Relaxed crystal structures

CoZn (Pmma), relaxed in PBEsol:
{"group": "Pmma", "cell": {"a": 4.1, "b": 2.573, "c": 4.392}, "sites": [["Co", "2e", 0.25, 0, 0.1527], ["Zn", "2f", 0.25, 0.5, 0.6672]]}
